Relaxed surfaces of Ni3Pt7B (Cmcm)

Miller indices refer to the conventional cell with roughly a = 2.7 Å, b = 9.0 Å, c = 23.9 Å. A slab's termination, or an adsorbate's site, needn't be the most stable one. Unless it was free, the lattice is the bulk crystal's, which may come from another functional.

A (001) slab (4 B, 12 Ni and 28 Pt atoms, net moment 14.8 μB), relaxed in RPBE:
44
Lattice="2.7859 0 0 0 9.1137 0 0 0 38.6927" pbc="T T F"
Pt 0 5.533 7.556
B 1.393 7.05 7.792
Pt 0 8.406 8.495
Pt 1.393 3.382 8.638
Ni 0 1.562 9.827
Ni 1.393 6.155 9.856
Pt 0 4.127 10.924
Pt 1.393 8.702 10.931
Pt 1.393 2.026 12.096
Pt 0 6.585 12.067
Ni 0 0.013 13.217
Ni 1.393 4.56 13.196
Pt 0 2.574 14.419
Pt 1.393 7.123 14.383
Pt 1.393 0.456 15.494
Pt 0 5.016 15.496
Ni 0 7.599 16.647
Ni 1.393 3.033 16.687
Pt 0 0.917 17.874
Pt 1.393 5.612 17.858
Pt 0 3.447 19.233
B 1.393 1.798 19.319
B 0 6.355 19.374
Pt 1.393 8.004 19.46
Pt 0 1.055 20.835
Pt 1.393 5.474 20.818
Ni 1.393 3.042 22.046
Ni 0 7.59 22.005
Pt 1.393 0.46 23.196
Pt 0 5.013 23.198
Pt 0 2.566 24.309
Pt 1.393 7.13 24.274
Ni 0 0.003 25.496
Ni 1.393 4.57 25.476
Pt 1.393 2.028 26.626
Pt 0 6.582 26.596
Pt 0 4.145 27.762
Pt 1.393 8.684 27.769
Ni 0 1.598 28.837
Ni 1.393 6.118 28.865
Pt 0 7.939 30.055
Pt 1.393 3.849 30.198
B 0 2.494 30.9
Pt 1.393 0.977 31.137

A (001) slab with H2O added as an adsorbate (8 B, 2 H, 24 Ni, 1 O and 56 Pt atoms, net moment 29.8 μB), relaxed in RPBE with the first 76 atoms held:
91
Lattice="5.5718 0 0 0 9.1137 0 0 0 38.6927" pbc="T T F"
Pt 0 5.533 6.306
Pt 2.786 5.533 6.306
B 1.393 7.05 6.542
B 4.179 7.05 6.542
Pt 0 8.406 7.245
Pt 2.786 8.406 7.245
Pt 1.393 3.382 7.388
Pt 4.179 3.382 7.388
Ni 0 1.562 8.577
Ni 2.786 1.562 8.577
Ni 1.393 6.155 8.606
Ni 4.179 6.155 8.606
Pt 0 4.127 9.674
Pt 2.786 4.127 9.674
Pt 1.393 8.702 9.681
Pt 4.179 8.702 9.681
Pt 1.393 2.026 10.846
Pt 4.179 2.026 10.846
Pt 0 6.585 10.817
Pt 2.786 6.585 10.817
Ni 1.393 4.56 11.946
Ni 4.179 4.56 11.946
Ni 0 0.013 11.967
Ni 2.786 0.013 11.967
Pt 1.393 7.123 13.133
Pt 4.179 7.123 13.133
Pt 0 2.574 13.169
Pt 2.786 2.574 13.169
Pt 1.393 0.456 14.244
Pt 4.179 0.456 14.244
Pt 0 5.016 14.246
Pt 2.786 5.016 14.246
Ni 1.393 3.033 15.437
Ni 4.179 3.033 15.437
Ni 0 7.599 15.397
Ni 2.786 7.599 15.397
Pt 0 0.917 16.624
Pt 2.786 0.917 16.624
Pt 1.393 5.612 16.608
Pt 4.179 5.612 16.608
Pt 0 3.447 17.983
Pt 2.786 3.447 17.983
B 1.393 1.798 18.069
B 4.179 1.798 18.069
B 0 6.355 18.124
B 2.786 6.355 18.124
Pt 1.393 8.004 18.21
Pt 4.179 8.004 18.21
Pt 0 1.055 19.585
Pt 2.786 1.055 19.585
Pt 1.393 5.474 19.568
Pt 4.179 5.474 19.568
Ni 1.393 3.042 20.796
Ni 4.179 3.042 20.796
Ni 0 7.59 20.755
Ni 2.786 7.59 20.755
Pt 1.393 0.46 21.946
Pt 4.179 0.46 21.946
Pt 0 5.013 21.948
Pt 2.786 5.013 21.948
Pt 1.393 7.13 23.024
Pt 4.179 7.13 23.024
Pt 0 2.566 23.059
Pt 2.786 2.566 23.059
Ni 0 0.003 24.246
Ni 2.786 0.003 24.246
Ni 1.393 4.57 24.226
Ni 4.179 4.57 24.226
Pt 0 6.582 25.346
Pt 2.786 6.582 25.346
Pt 1.393 2.028 25.376
Pt 4.179 2.028 25.376
Pt 0 4.145 26.512
Pt 2.786 4.145 26.512
Pt 1.393 8.684 26.519
Pt 4.179 8.684 26.519
Ni 2.787 1.607 27.579
Ni 5.57 1.609 27.581
Ni 1.404 6.134 27.6
Ni 4.165 6.136 27.598
Pt 5.568 7.939 28.832
Pt 2.783 7.973 28.802
Pt 1.394 3.885 28.95
Pt 4.178 3.895 28.954
B 5.567 2.535 29.644
B 2.79 2.543 29.669
Pt 1.396 1.023 29.862
Pt 4.174 1.018 29.868
H 5.399 5.83 30.711
O 0.008 6.721 31.08
H 0.967 6.708 31.251

A (001) slab with H2O added as an adsorbate (8 B, 2 H, 24 Ni, 1 O and 56 Pt atoms, net moment 30.1 μB), relaxed in RPBE with the first 76 atoms held:
91
Lattice="5.5718 0 0 0 9.1137 0 0 0 38.6927" pbc="T T F"
Pt 0 5.533 6.306
Pt 2.786 5.533 6.306
B 1.393 7.05 6.542
B 4.179 7.05 6.542
Pt 0 8.406 7.245
Pt 2.786 8.406 7.245
Pt 1.393 3.382 7.388
Pt 4.179 3.382 7.388
Ni 0 1.562 8.577
Ni 2.786 1.562 8.577
Ni 1.393 6.155 8.606
Ni 4.179 6.155 8.606
Pt 0 4.127 9.674
Pt 2.786 4.127 9.674
Pt 1.393 8.702 9.681
Pt 4.179 8.702 9.681
Pt 1.393 2.026 10.846
Pt 4.179 2.026 10.846
Pt 0 6.585 10.817
Pt 2.786 6.585 10.817
Ni 1.393 4.56 11.946
Ni 4.179 4.56 11.946
Ni 0 0.013 11.967
Ni 2.786 0.013 11.967
Pt 1.393 7.123 13.133
Pt 4.179 7.123 13.133
Pt 0 2.574 13.169
Pt 2.786 2.574 13.169
Pt 1.393 0.456 14.244
Pt 4.179 0.456 14.244
Pt 0 5.016 14.246
Pt 2.786 5.016 14.246
Ni 1.393 3.033 15.437
Ni 4.179 3.033 15.437
Ni 0 7.599 15.397
Ni 2.786 7.599 15.397
Pt 0 0.917 16.624
Pt 2.786 0.917 16.624
Pt 1.393 5.612 16.608
Pt 4.179 5.612 16.608
Pt 0 3.447 17.983
Pt 2.786 3.447 17.983
B 1.393 1.798 18.069
B 4.179 1.798 18.069
B 0 6.355 18.124
B 2.786 6.355 18.124
Pt 1.393 8.004 18.21
Pt 4.179 8.004 18.21
Pt 0 1.055 19.585
Pt 2.786 1.055 19.585
Pt 1.393 5.474 19.568
Pt 4.179 5.474 19.568
Ni 1.393 3.042 20.796
Ni 4.179 3.042 20.796
Ni 0 7.59 20.755
Ni 2.786 7.59 20.755
Pt 1.393 0.46 21.946
Pt 4.179 0.46 21.946
Pt 0 5.013 21.948
Pt 2.786 5.013 21.948
Pt 1.393 7.13 23.024
Pt 4.179 7.13 23.024
Pt 0 2.566 23.059
Pt 2.786 2.566 23.059
Ni 0 0.003 24.246
Ni 2.786 0.003 24.246
Ni 1.393 4.57 24.226
Ni 4.179 4.57 24.226
Pt 0 6.582 25.346
Pt 2.786 6.582 25.346
Pt 1.393 2.028 25.376
Pt 4.179 2.028 25.376
Pt 0 4.145 26.512
Pt 2.786 4.145 26.512
Pt 1.393 8.684 26.519
Pt 4.179 8.684 26.519
Ni 2.789 1.604 27.567
Ni 5.569 1.604 27.559
Ni 1.398 6.118 27.643
Ni 4.175 6.115 27.644
Pt 2.787 7.984 28.828
Pt 5.571 7.969 28.832
Pt 1.365 3.818 28.929
Pt 4.207 3.818 28.942
B 2.783 2.526 29.646
Pt 1.357 1.049 29.832
Pt 4.216 1.054 29.835
B 5.562 2.71 30.188
H 0.472 4.157 31.691
O 0.105 3.251 31.799
H 0.843 2.699 32.145

A (001) slab with H2O added as an adsorbate (8 B, 2 H, 24 Ni, 1 O and 56 Pt atoms, net moment 29.8 μB), relaxed in RPBE with the first 76 atoms held:
91
Lattice="5.5718 0 0 0 9.1137 0 0 0 38.6927" pbc="T T F"
Pt 0 5.533 6.306
Pt 2.786 5.533 6.306
B 1.393 7.05 6.542
B 4.179 7.05 6.542
Pt 0 8.406 7.245
Pt 2.786 8.406 7.245
Pt 1.393 3.382 7.388
Pt 4.179 3.382 7.388
Ni 0 1.562 8.577
Ni 2.786 1.562 8.577
Ni 1.393 6.155 8.606
Ni 4.179 6.155 8.606
Pt 0 4.127 9.674
Pt 2.786 4.127 9.674
Pt 1.393 8.702 9.681
Pt 4.179 8.702 9.681
Pt 1.393 2.026 10.846
Pt 4.179 2.026 10.846
Pt 0 6.585 10.817
Pt 2.786 6.585 10.817
Ni 1.393 4.56 11.946
Ni 4.179 4.56 11.946
Ni 0 0.013 11.967
Ni 2.786 0.013 11.967
Pt 1.393 7.123 13.133
Pt 4.179 7.123 13.133
Pt 0 2.574 13.169
Pt 2.786 2.574 13.169
Pt 1.393 0.456 14.244
Pt 4.179 0.456 14.244
Pt 0 5.016 14.246
Pt 2.786 5.016 14.246
Ni 1.393 3.033 15.437
Ni 4.179 3.033 15.437
Ni 0 7.599 15.397
Ni 2.786 7.599 15.397
Pt 0 0.917 16.624
Pt 2.786 0.917 16.624
Pt 1.393 5.612 16.608
Pt 4.179 5.612 16.608
Pt 0 3.447 17.983
Pt 2.786 3.447 17.983
B 1.393 1.798 18.069
B 4.179 1.798 18.069
B 0 6.355 18.124
B 2.786 6.355 18.124
Pt 1.393 8.004 18.21
Pt 4.179 8.004 18.21
Pt 0 1.055 19.585
Pt 2.786 1.055 19.585
Pt 1.393 5.474 19.568
Pt 4.179 5.474 19.568
Ni 1.393 3.042 20.796
Ni 4.179 3.042 20.796
Ni 0 7.59 20.755
Ni 2.786 7.59 20.755
Pt 1.393 0.46 21.946
Pt 4.179 0.46 21.946
Pt 0 5.013 21.948
Pt 2.786 5.013 21.948
Pt 1.393 7.13 23.024
Pt 4.179 7.13 23.024
Pt 0 2.566 23.059
Pt 2.786 2.566 23.059
Ni 0 0.003 24.246
Ni 2.786 0.003 24.246
Ni 1.393 4.57 24.226
Ni 4.179 4.57 24.226
Pt 0 6.582 25.346
Pt 2.786 6.582 25.346
Pt 1.393 2.028 25.376
Pt 4.179 2.028 25.376
Pt 0 4.145 26.512
Pt 2.786 4.145 26.512
Pt 1.393 8.684 26.519
Pt 4.179 8.684 26.519
Ni 0.004 1.598 27.587
Ni 2.782 1.598 27.587
Ni 1.393 6.123 27.609
Ni 4.179 6.114 27.618
Pt 2.787 7.936 28.808
Pt 5.571 7.936 28.808
Pt 4.179 3.832 28.938
Pt 1.393 3.86 28.968
B 0.005 2.487 29.645
B 2.781 2.487 29.645
Pt 1.393 0.972 29.89
Pt 4.179 0.974 29.887
H 0.632 5.978 31.693
H 2.154 5.978 31.693
O 1.393 5.429 31.945

A (001) slab with NH3 added as an adsorbate (8 B, 3 H, 1 N, 24 Ni and 56 Pt atoms, net moment 30.1 μB), relaxed in RPBE with the first 76 atoms held:
92
Lattice="5.5718 0 0 0 9.1137 0 0 0 38.6927" pbc="T T F"
Pt 0 5.533 6.306
Pt 2.786 5.533 6.306
B 1.393 7.05 6.542
B 4.179 7.05 6.542
Pt 0 8.406 7.245
Pt 2.786 8.406 7.245
Pt 1.393 3.382 7.388
Pt 4.179 3.382 7.388
Ni 0 1.562 8.577
Ni 2.786 1.562 8.577
Ni 1.393 6.155 8.606
Ni 4.179 6.155 8.606
Pt 0 4.127 9.674
Pt 2.786 4.127 9.674
Pt 1.393 8.702 9.681
Pt 4.179 8.702 9.681
Pt 1.393 2.026 10.846
Pt 4.179 2.026 10.846
Pt 0 6.585 10.817
Pt 2.786 6.585 10.817
Ni 1.393 4.56 11.946
Ni 4.179 4.56 11.946
Ni 0 0.013 11.967
Ni 2.786 0.013 11.967
Pt 1.393 7.123 13.133
Pt 4.179 7.123 13.133
Pt 0 2.574 13.169
Pt 2.786 2.574 13.169
Pt 1.393 0.456 14.244
Pt 4.179 0.456 14.244
Pt 0 5.016 14.246
Pt 2.786 5.016 14.246
Ni 1.393 3.033 15.437
Ni 4.179 3.033 15.437
Ni 0 7.599 15.397
Ni 2.786 7.599 15.397
Pt 0 0.917 16.624
Pt 2.786 0.917 16.624
Pt 1.393 5.612 16.608
Pt 4.179 5.612 16.608
Pt 0 3.447 17.983
Pt 2.786 3.447 17.983
B 1.393 1.798 18.069
B 4.179 1.798 18.069
B 0 6.355 18.124
B 2.786 6.355 18.124
Pt 1.393 8.004 18.21
Pt 4.179 8.004 18.21
Pt 0 1.055 19.585
Pt 2.786 1.055 19.585
Pt 1.393 5.474 19.568
Pt 4.179 5.474 19.568
Ni 1.393 3.042 20.796
Ni 4.179 3.042 20.796
Ni 0 7.59 20.755
Ni 2.786 7.59 20.755
Pt 1.393 0.46 21.946
Pt 4.179 0.46 21.946
Pt 0 5.013 21.948
Pt 2.786 5.013 21.948
Pt 1.393 7.13 23.024
Pt 4.179 7.13 23.024
Pt 0 2.566 23.059
Pt 2.786 2.566 23.059
Ni 0 0.003 24.246
Ni 2.786 0.003 24.246
Ni 1.393 4.57 24.226
Ni 4.179 4.57 24.226
Pt 0 6.582 25.346
Pt 2.786 6.582 25.346
Pt 1.393 2.028 25.376
Pt 4.179 2.028 25.376
Pt 0 4.145 26.512
Pt 2.786 4.145 26.512
Pt 1.393 8.684 26.519
Pt 4.179 8.684 26.519
Ni 0 1.602 27.56
Ni 2.786 1.603 27.572
Ni 1.398 6.114 27.648
Ni 4.174 6.114 27.648
Pt 0 7.974 28.832
Pt 2.786 7.988 28.831
Pt 1.363 3.801 28.924
Pt 4.209 3.802 28.925
B 2.786 2.528 29.671
Pt 1.354 1.053 29.833
Pt 4.218 1.053 29.834
B 0 2.74 30.244
N 0.002 3.289 31.793
H 0.014 4.316 31.794
H 0.832 2.941 32.287
H 4.735 2.961 32.285

A (001) slab with NH3 added as an adsorbate (8 B, 3 H, 1 N, 24 Ni and 56 Pt atoms, net moment 29.5 μB), relaxed in RPBE with the first 76 atoms held:
92
Lattice="5.5718 0 0 0 9.1137 0 0 0 38.6927" pbc="T T F"
Pt 0 5.533 6.306
Pt 2.786 5.533 6.306
B 1.393 7.05 6.542
B 4.179 7.05 6.542
Pt 0 8.406 7.245
Pt 2.786 8.406 7.245
Pt 1.393 3.382 7.388
Pt 4.179 3.382 7.388
Ni 0 1.562 8.577
Ni 2.786 1.562 8.577
Ni 1.393 6.155 8.606
Ni 4.179 6.155 8.606
Pt 0 4.127 9.674
Pt 2.786 4.127 9.674
Pt 1.393 8.702 9.681
Pt 4.179 8.702 9.681
Pt 1.393 2.026 10.846
Pt 4.179 2.026 10.846
Pt 0 6.585 10.817
Pt 2.786 6.585 10.817
Ni 1.393 4.56 11.946
Ni 4.179 4.56 11.946
Ni 0 0.013 11.967
Ni 2.786 0.013 11.967
Pt 1.393 7.123 13.133
Pt 4.179 7.123 13.133
Pt 0 2.574 13.169
Pt 2.786 2.574 13.169
Pt 1.393 0.456 14.244
Pt 4.179 0.456 14.244
Pt 0 5.016 14.246
Pt 2.786 5.016 14.246
Ni 1.393 3.033 15.437
Ni 4.179 3.033 15.437
Ni 0 7.599 15.397
Ni 2.786 7.599 15.397
Pt 0 0.917 16.624
Pt 2.786 0.917 16.624
Pt 1.393 5.612 16.608
Pt 4.179 5.612 16.608
Pt 0 3.447 17.983
Pt 2.786 3.447 17.983
B 1.393 1.798 18.069
B 4.179 1.798 18.069
B 0 6.355 18.124
B 2.786 6.355 18.124
Pt 1.393 8.004 18.21
Pt 4.179 8.004 18.21
Pt 0 1.055 19.585
Pt 2.786 1.055 19.585
Pt 1.393 5.474 19.568
Pt 4.179 5.474 19.568
Ni 1.393 3.042 20.796
Ni 4.179 3.042 20.796
Ni 0 7.59 20.755
Ni 2.786 7.59 20.755
Pt 1.393 0.46 21.946
Pt 4.179 0.46 21.946
Pt 0 5.013 21.948
Pt 2.786 5.013 21.948
Pt 1.393 7.13 23.024
Pt 4.179 7.13 23.024
Pt 0 2.566 23.059
Pt 2.786 2.566 23.059
Ni 0 0.003 24.246
Ni 2.786 0.003 24.246
Ni 1.393 4.57 24.226
Ni 4.179 4.57 24.226
Pt 0 6.582 25.346
Pt 2.786 6.582 25.346
Pt 1.393 2.028 25.376
Pt 4.179 2.028 25.376
Pt 0 4.145 26.512
Pt 2.786 4.145 26.512
Pt 1.393 8.684 26.519
Pt 4.179 8.684 26.519
Ni 0 1.613 27.578
Ni 2.786 1.608 27.579
Ni 1.413 6.141 27.586
Ni 4.159 6.141 27.586
Pt 2.786 7.996 28.789
Pt 1.395 3.902 28.948
Pt 4.176 3.902 28.948
Pt 0 7.913 28.879
B 0 2.551 29.64
B 2.786 2.563 29.686
Pt 1.399 1.04 29.864
Pt 4.173 1.04 29.864
H 0 5.872 30.583
N 0 6.882 30.776
H 0.834 7.125 31.313
H 4.738 7.125 31.313

A (001) slab (8 B, 24 Ni and 56 Pt atoms, net moment 29.9 μB), relaxed in RPBE with the first 76 atoms held:
88
Lattice="5.5718 0 0 0 9.1137 0 0 0 38.6927" pbc="T T F"
Pt 0 5.533 6.306
Pt 2.786 5.533 6.306
B 1.393 7.05 6.542
B 4.179 7.05 6.542
Pt 0 8.406 7.245
Pt 2.786 8.406 7.245
Pt 1.393 3.382 7.388
Pt 4.179 3.382 7.388
Ni 0 1.562 8.577
Ni 2.786 1.562 8.577
Ni 1.393 6.155 8.606
Ni 4.179 6.155 8.606
Pt 0 4.127 9.674
Pt 2.786 4.127 9.674
Pt 1.393 8.702 9.681
Pt 4.179 8.702 9.681
Pt 1.393 2.026 10.846
Pt 4.179 2.026 10.846
Pt 0 6.585 10.817
Pt 2.786 6.585 10.817
Ni 1.393 4.56 11.946
Ni 4.179 4.56 11.946
Ni 0 0.013 11.967
Ni 2.786 0.013 11.967
Pt 1.393 7.123 13.133
Pt 4.179 7.123 13.133
Pt 0 2.574 13.169
Pt 2.786 2.574 13.169
Pt 1.393 0.456 14.244
Pt 4.179 0.456 14.244
Pt 0 5.016 14.246
Pt 2.786 5.016 14.246
Ni 1.393 3.033 15.437
Ni 4.179 3.033 15.437
Ni 0 7.599 15.397
Ni 2.786 7.599 15.397
Pt 0 0.917 16.624
Pt 2.786 0.917 16.624
Pt 1.393 5.612 16.608
Pt 4.179 5.612 16.608
Pt 0 3.447 17.983
Pt 2.786 3.447 17.983
B 1.393 1.798 18.069
B 4.179 1.798 18.069
B 0 6.355 18.124
B 2.786 6.355 18.124
Pt 1.393 8.004 18.21
Pt 4.179 8.004 18.21
Pt 0 1.055 19.585
Pt 2.786 1.055 19.585
Pt 1.393 5.474 19.568
Pt 4.179 5.474 19.568
Ni 1.393 3.042 20.796
Ni 4.179 3.042 20.796
Ni 0 7.59 20.755
Ni 2.786 7.59 20.755
Pt 1.393 0.46 21.946
Pt 4.179 0.46 21.946
Pt 0 5.013 21.948
Pt 2.786 5.013 21.948
Pt 1.393 7.13 23.024
Pt 4.179 7.13 23.024
Pt 0 2.566 23.059
Pt 2.786 2.566 23.059
Ni 0 0.003 24.246
Ni 2.786 0.003 24.246
Ni 1.393 4.57 24.226
Ni 4.179 4.57 24.226
Pt 0 6.582 25.346
Pt 2.786 6.582 25.346
Pt 1.393 2.028 25.376
Pt 4.179 2.028 25.376
Pt 0 4.145 26.512
Pt 2.786 4.145 26.512
Pt 1.393 8.684 26.519
Pt 4.179 8.684 26.519
Ni 0 1.6 27.583
Ni 2.786 1.598 27.583
Ni 1.392 6.111 27.614
Ni 4.179 6.111 27.613
Pt 0 7.927 28.806
Pt 2.786 7.927 28.806
Pt 1.393 3.839 28.948
Pt 4.179 3.84 28.949
B 0 2.489 29.656
B 2.786 2.487 29.651
Pt 1.393 0.967 29.879
Pt 4.18 0.967 29.88
